Relaxed surfaces of Rh3Sc2Au3 (P4mm)

Miller indices refer to the conventional cell with roughly a = 4.0 Å, c = 8.0 Å. A slab's termination, or an adsorbate's site, needn't be the most stable one. Unless it was free, the lattice is the bulk crystal's, which may come from another functional.

A (112) slab (15 Au, 15 Rh and 10 Sc atoms), relaxed in r2SCAN+rVV10 with the first 8 atoms held:
40
Lattice="5.6793 0 0 0 9.7536 0 0 0 24.3734" pbc="T T F"
Sc 0 7.882 12.067
Rh 2.84 7.986 12.142
Au 1.42 0.687 12.154
Au 4.259 0.687 12.154
Au 0 3.205 12.211
Rh 1.42 5.613 12.189
Rh 4.259 5.613 12.189
Sc 2.84 3.338 12.306
Sc 0 1.383 7.546
Au 1.412 4.034 7.465
Au 4.268 4.034 7.465
Au 0 6.543 7.501
Rh 2.84 1.546 7.67
Sc 2.84 6.665 7.658
Rh 1.443 8.943 7.678
Rh 4.237 8.943 7.678
Sc 2.84 9.583 9.796
Au 1.413 2.401 9.868
Au 4.266 2.401 9.868
Au 2.84 4.882 9.912
Sc 0 5.017 9.885
Rh 1.428 7.276 9.877
Rh 4.252 7.276 9.877
Rh 0 9.675 9.874
Sc 2.84 6.237 14.417
Rh 0 6.355 14.447
Au 2.84 1.532 14.488
Rh 1.403 3.961 14.476
Rh 4.276 3.961 14.476
Au 1.429 8.775 14.48
Au 4.251 8.775 14.48
Sc 0 1.619 14.642
Sc 0 4.619 16.64
Rh 2.84 4.654 16.636
Rh 1.4 2.298 16.719
Rh 4.279 2.298 16.719
Au 1.441 7.109 16.833
Au 4.238 7.109 16.833
Sc 2.84 0.089 16.912
Au 0 9.639 16.926

A (001) slab (6 Au, 6 Rh and 4 Sc atoms), relaxed in r2SCAN+rVV10 with the first 8 atoms held:
16
Lattice="4.0159 0 0 0 4.0159 0 0 0 28.6788" pbc="T T F"
Sc 0 0 11.168
Rh 2.008 2.008 11.297
Au 2.008 0 13.299
Au 0 2.008 13.299
Au 2.008 2.008 15.38
Sc 0 0 15.543
Rh 2.008 0 17.324
Rh 0 2.008 17.324
Au 2.008 2.008 7.488
Sc 0 0 7.642
Rh 2.008 0 9.387
Rh 0 2.008 9.387
Sc 0 0 19.099
Rh 2.008 2.008 19.235
Au 2.008 0 21.182
Au 0 2.008 21.182

A (111) slab (12 Au, 12 Rh and 8 Sc atoms), relaxed in r2SCAN+rVV10 with the first 12 atoms held:
32
Lattice="5.6793 0 0 2.8397 8.4227 0 0 0 24.8983" pbc="T T F"
Au 5.679 4.669 10.805
Sc 2.84 4.823 10.86
Au 1.42 2.232 11.44
Au 4.259 2.232 11.44
Sc 2.84 8.17 12.058
Rh 5.679 8.291 12.101
Rh 4.259 6.021 12.797
Rh 7.099 6.021 12.797
Au 2.84 3.712 13.478
Sc 5.679 3.866 13.533
Au 1.42 1.275 14.113
Au 4.259 1.275 14.113
Rh 4.259 7.898 7.659
Rh 7.1 7.898 7.659
Au 2.84 5.56 8.122
Sc 5.679 5.83 8.14
Au 1.415 3.206 8.684
Au 4.264 3.206 8.684
Sc 2.84 0.749 9.411
Rh 5.679 0.869 9.479
Rh 4.271 6.987 10.153
Rh 7.088 6.987 10.153
Rh 2.84 7.344 14.761
Sc 5.679 7.251 14.768
Rh 4.257 5.004 15.501
Rh 7.101 5.004 15.501
Sc 2.84 2.914 16.182
Au 5.679 2.784 16.269
Au 1.429 0.391 16.853
Au 4.25 0.391 16.853
Sc 2.84 6.369 17.182
Rh 5.679 6.499 17.208

A (100) slab (9 Au, 9 Rh and 6 Sc atoms), relaxed in r2SCAN+rVV10 with the first 8 atoms held:
24
Lattice="4.0159 0 0 0 7.9296 0 0 0 24.9397" pbc="T T F"
Rh 2.008 1.894 11.466
Au 0 3.896 11.466
Au 2.008 5.977 11.466
Rh 0 7.921 11.466
Sc 0 1.765 13.474
Au 2.008 3.896 13.474
Sc 0 6.14 13.474
Rh 2.008 7.921 13.474
Au 0 3.871 7.417
Au 2.008 6.017 7.371
Rh 0 0.061 7.583
Rh 2.008 1.874 7.631
Au 2.008 3.927 9.427
Sc 0 6.134 9.38
Rh 2.008 0.016 9.496
Sc 0 1.803 9.485
Rh 2.008 1.906 15.522
Au 0 3.918 15.479
Au 2.008 5.958 15.473
Rh 0 7.889 15.489
Sc 0 1.756 17.361
Rh 2.008 7.853 17.445
Au 2.008 3.931 17.49
Sc 0 6.173 17.539

A (113) slab (18 Au, 18 Rh and 12 Sc atoms), relaxed in r2SCAN+rVV10 with the first 19 atoms held:
48
Lattice="5.6793 0 0 2.8397 11.6384 0 0 0 25.9531" pbc="T T F"
Au 4.259 7.018 10.764
Au 7.099 7.018 10.764
Au 2.84 9.475 11.32
Sc 5.679 9.586 11.439
Rh 1.42 0.2 11.775
Rh 4.259 0.2 11.775
Sc 5.679 2.448 12.106
Rh 2.84 2.536 12.2
Au 1.42 4.939 12.699
Au 4.259 4.939 12.699
Au 5.679 7.396 13.254
Sc 2.84 7.508 13.374
Rh 4.259 9.76 13.71
Rh 7.099 9.76 13.71
Sc 2.84 0.37 14.041
Rh 5.679 0.457 14.135
Au 1.42 2.861 14.634
Au 4.259 2.861 14.634
Au 2.84 5.318 15.189
Au 5.679 2.233 7.505
Sc 2.84 2.182 7.641
Rh 1.476 4.443 8.007
Rh 4.203 4.443 8.007
Sc 5.679 6.567 8.282
Rh 2.84 6.697 8.462
Au 4.267 9.125 8.784
Au 7.091 9.125 8.784
Au 5.679 11.504 9.288
Sc 5.679 0.016 9.42
Rh 1.436 2.223 9.841
Rh 4.243 2.223 9.841
Sc 2.84 4.515 10.231
Rh 5.679 4.607 10.29
Sc 5.679 5.366 15.333
Rh 4.269 7.696 15.611
Rh 7.09 7.696 15.611
Sc 2.84 9.98 15.964
Rh 5.679 10.08 16.043
Au 1.437 0.84 16.644
Au 4.242 0.84 16.644
Sc 2.84 3.411 17.25
Au 5.679 3.235 17.254
Rh 1.396 5.608 17.515
Rh 4.284 5.608 17.515
Sc 5.679 7.856 17.84
Rh 2.84 7.863 17.868
Au 4.243 10.211 18.425
Au 7.115 10.211 18.425

A (223) slab (27 Au, 27 Rh and 18 Sc atoms), relaxed in r2SCAN+rVV10 with the first 27 atoms held:
72
Lattice="5.6793 0 0 2.8397 18.0024 0 0 0 25.8065" pbc="T T F"
Rh 2.84 8.654 10.852
Rh 1.42 6.306 11.202
Rh 4.259 6.306 11.202
Au 5.679 3.921 11.533
Sc 2.84 4.065 11.61
Au 1.42 1.417 11.799
Au 4.259 1.417 11.799
Sc 2.84 16.87 12.042
Rh 5.679 16.983 12.103
Rh 4.259 14.635 12.453
Rh 7.099 14.635 12.453
Au 2.84 12.251 12.784
Sc 5.679 12.395 12.861
Au 4.259 9.746 13.05
Au 7.099 9.746 13.05
Sc 2.84 7.197 13.292
Rh 5.679 7.31 13.353
Rh 1.42 4.962 13.704
Rh 4.259 4.962 13.704
Au 2.84 2.578 14.035
Sc 5.679 2.722 14.112
Au 1.42 0.073 14.301
Au 4.259 0.073 14.301
Sc 5.679 15.526 14.543
Rh 2.84 15.639 14.604
Rh 4.259 13.292 14.955
Rh 7.099 13.292 14.955
Rh 4.264 17.246 7.642
Rh 7.095 17.246 7.642
Au 2.84 14.872 7.723
Sc 5.679 15.119 7.825
Au 4.253 12.433 7.981
Au 7.105 12.433 7.981
Sc 2.84 9.824 8.381
Rh 5.679 10.008 8.491
Rh 1.39 7.664 8.792
Rh 4.289 7.664 8.792
Au 2.84 5.263 8.973
Sc 5.679 5.423 9.079
Au 1.418 2.808 9.223
Au 4.261 2.808 9.223
Sc 2.84 0.258 9.564
Rh 5.679 0.357 9.655
Rh 4.271 15.988 9.978
Rh 7.087 15.988 9.978
Au 5.679 13.605 10.292
Sc 2.84 13.732 10.275
Au 4.25 11.13 10.564
Au 7.108 11.13 10.564
Sc 5.679 8.574 10.82
Au 5.679 10.889 15.262
Sc 2.84 11 15.409
Au 1.417 8.409 15.563
Au 4.262 8.409 15.563
Sc 5.679 5.886 15.833
Rh 2.84 5.98 15.846
Rh 1.42 3.542 16.233
Rh 4.26 3.542 16.233
Au 5.679 1.207 16.616
Sc 2.84 1.364 16.59
Au 4.281 16.701 16.848
Au 7.078 16.701 16.848
Sc 2.84 14.216 17.013
Rh 5.679 14.27 17
Rh 4.241 11.95 17.387
Rh 7.117 11.95 17.387
Au 2.84 9.615 17.93
Sc 5.679 9.806 17.861
Sc 2.84 4.676 18.089
Rh 5.679 4.796 18.131
Au 1.409 7.155 18.126
Au 4.27 7.155 18.126

A (214) slab (24 Au, 24 Rh and 16 Sc atoms), relaxed in r2SCAN+rVV10 with the first 24 atoms held:
64
Lattice="8.9798 0 0 3.5919 10.6998 0 0 0 25.5075" pbc="T T F"
Rh 5.388 4.227 10.777
Au 6.286 6.874 10.803
Sc 7.184 2.309 11.303
Rh 8.082 4.83 11.443
Au 9.878 10.224 11.403
Sc 8.98 7.355 11.578
Au 8.98 0.127 12.068
Rh 9.878 2.817 12.055
Rh 10.776 5.432 12.108
Au 11.674 8.079 12.134
Sc 3.592 3.515 12.634
Au 2.694 0.73 12.734
Rh 4.49 6.035 12.774
Sc 5.388 8.561 12.909
Au 5.388 1.333 13.399
Rh 6.286 4.023 13.386
Rh 7.184 6.638 13.439
Au 8.082 9.285 13.465
Sc 8.98 4.721 13.965
Au 8.082 1.936 14.065
Rh 9.878 7.241 14.105
Sc 10.776 9.767 14.24
Au 1.796 2.539 14.73
Rh 2.694 5.228 14.717
Rh 0.94 1.091 7.718
Sc 1.705 3.53 7.657
Au 4.48 4.397 8.095
Au 5.473 7.048 8.106
Rh 3.56 1.799 8.246
Rh 6.416 9.95 8.239
Au 8.145 7.803 8.676
Sc 9 10.63 8.7
Rh 6.296 2.394 8.84
Sc 7.199 4.893 8.886
Rh 8.025 0.441 9.445
Rh 8.949 3.014 9.443
Au 9.858 5.682 9.375
Au 10.773 8.367 9.356
Au 4.44 8.994 9.961
Sc 1.82 1.092 10.072
Rh 2.663 3.659 10.103
Sc 3.58 6.139 10.159
Rh 4.498 1.606 10.747
Au 7.181 9.576 10.778
Rh 3.587 7.82 14.752
Au 4.506 10.497 14.762
Sc 5.393 5.886 15.285
Rh 6.298 8.435 15.386
Au 4.516 3.119 15.455
Sc 3.595 0.286 15.674
Rh 8.111 6.388 16.061
Rh 9.009 9.087 16.103
Au 6.294 0.983 16.239
Au 7.219 3.687 16.152
Sc 10.716 7.105 16.609
Rh 11.658 9.62 16.671
Au 9.832 4.37 16.774
Sc 9.002 1.424 16.86
Rh 4.49 7.684 17.247
Au 3.532 5.036 17.391
Rh 5.374 10.244 17.353
Au 2.616 2.199 17.503
Sc 7.231 8.281 17.731
Au 6.237 5.668 17.934

A (212) slab (21 Au, 21 Rh and 14 Sc atoms), relaxed in r2SCAN+rVV10 with the first 24 atoms held:
56
Lattice="8.8885 0 0 -1.8144 8.7946 0 0 0 25.6499" pbc="T T F"
Rh 7.856 0.704 10.722
Au 0.754 2.906 10.73
Au 2.61 5.123 10.771
Rh 4.345 7.315 10.755
Sc 6.834 3.244 11.487
Au -0.153 5.47 11.548
Rh 5.252 1.084 11.573
Sc 1.849 7.717 11.656
Au 2.61 1.455 12.407
Rh 4.345 3.647 12.391
Rh 6.042 5.831 12.358
Au -1.06 8.033 12.366
Sc 5.02 8.371 13.123
Au -0.153 1.802 13.184
Rh 3.438 6.211 13.209
Sc 1.849 4.049 13.292
Rh 6.042 2.163 13.994
Au 7.828 4.366 14.002
Au 0.796 6.582 14.042
Rh 2.531 8.774 14.027
Rh 3.438 2.543 14.845
Sc 5.02 4.703 14.759
Au 6.921 6.929 14.82
Sc 1.849 0.381 14.928
Au 2.527 1.533 7.532
Au 4.449 3.634 7.518
Rh 6.184 5.911 7.689
Rh -1.134 8.152 7.689
Au 1.643 4.075 8.165
Sc -0.28 1.791 8.3
Sc 3.704 6.231 8.346
Rh 5.27 8.395 8.418
Au 0.789 6.578 8.966
Au 2.626 8.777 9.018
Rh 7.856 4.336 9.116
Rh 6.177 2.171 9.154
Sc 6.87 6.929 9.924
Au 1.732 0.327 9.953
Sc 3.643 2.594 9.977
Rh 5.273 4.747 9.953
Au 7.823 0.735 15.633
Au 0.748 2.93 15.617
Rh 2.502 5.114 15.632
Rh 4.232 7.311 15.641
Sc 5.043 1.013 16.422
Rh 1.579 7.671 16.491
Au 6.919 3.232 16.615
Sc 0.029 5.461 16.689
Rh 4.244 3.653 17.146
Rh 2.514 1.42 17.209
Au 6.032 5.747 17.308
Au -0.951 8.034 17.409
Sc 3.228 6.241 17.83
Rh 1.667 3.928 17.964
Au 5.226 8.342 18.022
Sc 0.104 1.93 18.1

A (213) slab (21 Au, 21 Rh and 14 Sc atoms), relaxed in r2SCAN+rVV10 with the first 22 atoms held:
56
Lattice="8.9798 0 0 -1.796 9.5868 0 0 0 25.1598" pbc="T T F"
Au 1.796 1.319 10.737
Rh 0.898 6.063 10.771
Rh 2.694 3.985 11.097
Sc 1.796 8.546 11.256
Au 4.49 1.824 11.48
Rh 3.592 6.568 11.514
Sc 5.388 4.596 11.768
Au 4.49 9.185 11.906
Au 7.184 2.329 12.223
Rh 6.286 7.072 12.257
Rh -0.898 4.994 12.583
Sc 7.184 9.555 12.741
Au 0.898 2.833 12.966
Rh 0 7.577 12.999
Sc 1.796 5.606 13.253
Au 2.694 0.608 13.392
Au 3.592 3.338 13.708
Rh 2.694 8.082 13.742
Rh 4.49 6.004 14.068
Sc 5.388 0.977 14.227
Au 6.286 3.843 14.451
Rh 5.388 8.586 14.485
Au 6.287 6.048 7.514
Au 7.277 8.777 7.801
Rh 8.165 4.001 8.014
Rh 1.004 2.025 8.285
Sc -0.011 6.466 8.278
Au 0.964 9.39 8.458
Rh 1.778 4.542 8.662
Sc 3.609 2.632 8.848
Au 2.685 7.18 8.868
Au 5.379 0.28 9.188
Rh 4.457 5.058 9.326
Rh 6.231 3.018 9.645
Sc 5.376 7.551 9.721
Au 8.021 0.825 9.881
Rh 7.184 5.551 10.057
Sc 0.019 3.562 10.363
Au -0.905 8.188 10.454
Au 8.104 1.644 14.822
Sc 7.183 6.585 14.75
Rh -0.879 9.092 15.181
Au 0.054 4.295 15.292
Rh 0.943 6.961 15.574
Sc 1.775 1.992 15.881
Rh 3.617 0.051 15.982
Au 2.69 4.852 15.984
Sc 3.559 7.589 16.213
Au 4.512 2.625 16.437
Rh 6.265 0.509 16.611
Au 5.365 5.353 16.739
Rh 6.28 7.993 16.932
Sc 7.26 2.941 17.129
Rh -0.084 0.943 17.316
Au -0.955 5.898 17.33
Sc 0.059 8.528 17.46

A (313) slab (27 Au, 27 Rh and 18 Sc atoms), relaxed in r2SCAN+rVV10 with the first 27 atoms held:
72
Lattice="8.8885 0 0 -1.8144 12.5691 0 0 0 24.8735" pbc="T T F"
Au -0.153 4.469 10.555
Au -1.06 10.753 10.555
Au 2.61 0.377 10.884
Sc 1.849 6.682 10.955
Rh 4.345 2.552 11.154
Rh 3.438 8.836 11.154
Sc 5.02 10.989 11.349
Rh 6.042 4.721 11.405
Au 8.736 0.619 11.7
Au 7.828 6.904 11.7
Au 0.796 9.097 12.029
Sc 1.849 2.833 12.1
Rh 3.438 4.987 12.298
Rh 2.531 11.272 12.298
Rh 6.042 0.872 12.55
Sc 5.02 7.14 12.494
Au 7.828 3.055 12.845
Au 6.921 9.339 12.845
Au 0.796 5.247 13.173
Sc 0.035 11.553 13.244
Rh 3.438 1.138 13.443
Rh 2.531 7.422 13.443
Sc 5.02 3.291 13.639
Rh 4.228 9.592 13.695
Au 6.921 5.49 13.989
Au 6.014 11.774 13.989
Au 0.796 1.398 14.318
Au 2.61 11.927 7.489
Sc 3.876 5.628 7.611
Rh 5.121 7.792 7.848
Rh 6.161 1.58 7.908
Sc 6.678 10.078 8.13
Rh 7.743 3.745 8.192
Au -0.137 12.165 8.209
Au 0.822 5.863 8.295
Sc 3.688 1.795 8.617
Au 2.523 8.057 8.561
Rh 5.253 3.925 8.894
Rh 4.307 10.249 8.912
Sc 6.826 6.143 9.021
Rh 6.047 12.411 9.126
Au 0.763 2.044 9.308
Au -0.177 8.353 9.257
Au 2.593 4.167 9.658
Sc 1.785 10.521 9.762
Rh 5.269 0.116 10.022
Rh 4.335 6.37 10.038
Rh 6.08 8.551 10.246
Sc 6.86 2.269 10.286
Sc -0.007 7.715 14.376
Rh 2.522 3.586 14.564
Rh 1.612 9.862 14.555
Sc 3.246 11.995 14.748
Rh 4.241 5.768 14.841
Au 6.98 1.673 15.215
Au 6.046 7.996 15.163
Au -1.039 10.156 15.636
Sc 0.073 3.823 15.7
Rh 1.607 6.02 15.732
Rh 0.693 12.284 15.726
Rh 4.265 1.949 15.928
Sc 3.242 8.16 15.921
Au 6.044 4.009 16.307
Au 5.083 10.357 16.386
Sc 0.033 0.073 16.625
Au 7.93 6.305 16.644
Rh 1.697 2.136 16.741
Rh 0.828 8.42 16.709
Sc 3.226 4.378 16.91
Rh 2.358 10.594 16.921
Au 5.85 0.188 17.298
Au 5.151 6.454 17.317

A (114) slab (21 Au, 21 Rh and 14 Sc atoms), relaxed in r2SCAN+rVV10 with the first 24 atoms held:
56
Lattice="5.6793 0 0 0 13.8527 0 0 0 27.0108" pbc="T T F"
Au 1.42 5.605 11.433
Au 4.259 5.605 11.433
Rh 1.42 12.566 11.483
Rh 4.259 12.566 11.483
Sc 0 0.893 12.124
Rh 2.84 0.966 12.23
Au 2.84 7.96 12.326
Sc 0 8.054 12.461
Au 1.42 3.277 13.059
Au 4.259 3.277 13.059
Rh 1.42 10.237 13.108
Rh 4.259 10.237 13.108
Sc 2.84 12.417 13.75
Rh 0 12.491 13.855
Au 0 5.632 13.952
Sc 2.84 5.725 14.086
Au 1.42 0.948 14.684
Au 4.259 0.948 14.684
Rh 1.42 7.909 14.734
Rh 4.259 7.909 14.734
Sc 0 10.088 15.375
Rh 2.84 10.162 15.481
Au 2.84 3.303 15.577
Sc 0 3.397 15.712
Au 0 1.316 7.524
Sc 2.84 1.314 7.668
Rh 1.472 3.465 8.333
Rh 4.207 3.465 8.333
Sc 0 5.53 8.912
Rh 2.84 5.633 9.106
Au 2.84 12.691 9.093
Sc 0 12.756 9.208
Au 1.407 7.99 9.778
Au 4.272 7.99 9.778
Rh 1.416 1.052 9.857
Rh 4.263 1.052 9.857
Sc 2.84 3.231 10.555
Rh 0 3.321 10.625
Au 0 10.294 10.624
Sc 2.84 10.395 10.788
Rh 1.412 5.597 16.333
Rh 4.268 5.597 16.333
Au 1.438 12.507 16.379
Au 4.241 12.507 16.379
Sc 2.84 7.787 16.99
Rh 0 7.844 17.107
Au 0 0.961 17.296
Sc 2.84 1.112 17.336
Rh 1.395 3.259 17.916
Rh 4.285 3.259 17.916
Au 1.414 10.133 17.886
Au 4.265 10.133 17.886
Sc 0 5.406 18.58
Rh 2.84 5.441 18.596
Au 1.433 7.677 19.466
Au 4.246 7.677 19.466

A (223) slab (27 Au, 27 Rh and 18 Sc atoms), relaxed in r2SCAN+rVV10 with the first 27 atoms held:
72
Lattice="5.6793 0 0 2.8397 18.0024 0 0 0 25.8266" pbc="T T F"
Rh 4.259 13.292 10.872
Rh 7.099 13.292 10.872
Au 5.679 10.907 11.202
Sc 2.84 11.051 11.28
Au 1.42 8.402 11.469
Au 4.259 8.402 11.469
Sc 5.679 5.853 11.711
Rh 2.84 5.966 11.772
Rh 1.42 3.619 12.123
Rh 4.259 3.619 12.123
Au 5.679 1.234 12.453
Sc 2.84 1.378 12.531
Au 4.259 16.732 12.72
Au 7.099 16.732 12.72
Sc 2.84 14.182 12.962
Rh 5.679 14.296 13.023
Rh 4.259 11.948 13.373
Rh 7.099 11.948 13.373
Au 2.84 9.563 13.704
Sc 5.679 9.707 13.781
Au 1.42 7.058 13.97
Au 4.259 7.058 13.97
Sc 2.84 4.509 14.213
Rh 5.679 4.623 14.274
Rh 1.42 2.275 14.624
Rh 4.259 2.275 14.624
Au 5.679 17.892 14.955
Au 5.679 3.844 7.486
Au 1.422 1.396 7.629
Au 4.257 1.396 7.629
Sc 2.84 4.007 7.637
Sc 2.84 16.799 8.066
Rh 5.679 16.98 8.165
Rh 4.28 14.653 8.474
Rh 7.079 14.653 8.474
Au 2.84 12.248 8.64
Sc 5.679 12.409 8.745
Au 4.247 9.785 8.929
Au 7.111 9.785 8.929
Sc 2.84 7.186 9.3
Rh 5.679 7.315 9.381
Rh 1.417 4.997 9.553
Rh 4.262 4.997 9.553
Au 2.84 2.597 9.975
Sc 5.679 2.698 9.962
Au 1.414 0.121 10.235
Au 4.265 0.121 10.235
Sc 5.679 15.562 10.495
Rh 2.84 15.671 10.559
Sc 2.84 17.993 15.081
Au 4.265 15.404 15.234
Au 7.094 15.404 15.234
Sc 5.679 12.888 15.477
Rh 2.84 12.989 15.489
Rh 4.241 10.613 15.831
Rh 7.118 10.613 15.831
Au 5.679 8.133 16.25
Sc 2.84 8.303 16.352
Au 1.437 5.644 16.529
Au 4.243 5.644 16.529
Rh 2.84 3.23 16.673
Sc 5.679 3.17 16.687
Rh 1.399 0.921 17.069
Rh 4.281 0.921 17.069
Sc 5.679 16.758 17.531
Au 2.84 16.572 17.577
Au 4.277 14.094 17.785
Au 7.082 14.094 17.785
Sc 2.84 11.612 17.894
Rh 5.679 11.708 17.857
Rh 4.237 9.464 18.195
Rh 7.121 9.464 18.195
